Relaxed crystal structures

KNaZn2Sb2 (P-3m1), relaxed in r2SCAN:
{"group": "P-3m1", "cell": {"a": 4.499, "c": 9.732}, "sites": [["Na", "1a", 0, 0, 0], ["K", "1b", 0, 0, 0.5], ["Zn", "2d", "1/3", "2/3", 0.7841], ["Sb", "2d", "1/3", "2/3", 0.2309]]}

RbNaZn2Sb2 (P-3m1), relaxed in r2SCAN:
{"group": "P-3m1", "cell": {"a": 4.512, "c": 10.064}, "sites": [["Na", "1a", 0, 0, 0], ["Rb", "1b", 0, 0, 0.5], ["Zn", "2d", "1/3", "2/3", 0.7945], ["Sb", "2d", "1/3", "2/3", 0.2225]]}

KNa2Zn3Sb3 (P-6m2), relaxed in r2SCAN:
{"group": "P-6m2", "cell": {"a": 4.484, "c": 14.298}, "sites": [["K", "1a", 0, 0, 0], ["Na", "2g", 0, 0, 0.3423], ["Sb", "2h", "1/3", "2/3", 0.1853], ["Zn", "2i", "2/3", "1/3", 0.1957], ["Zn", "1d", "1/3", "2/3", 0.5], ["Sb", "1f", "2/3", "1/3", 0.5]]}
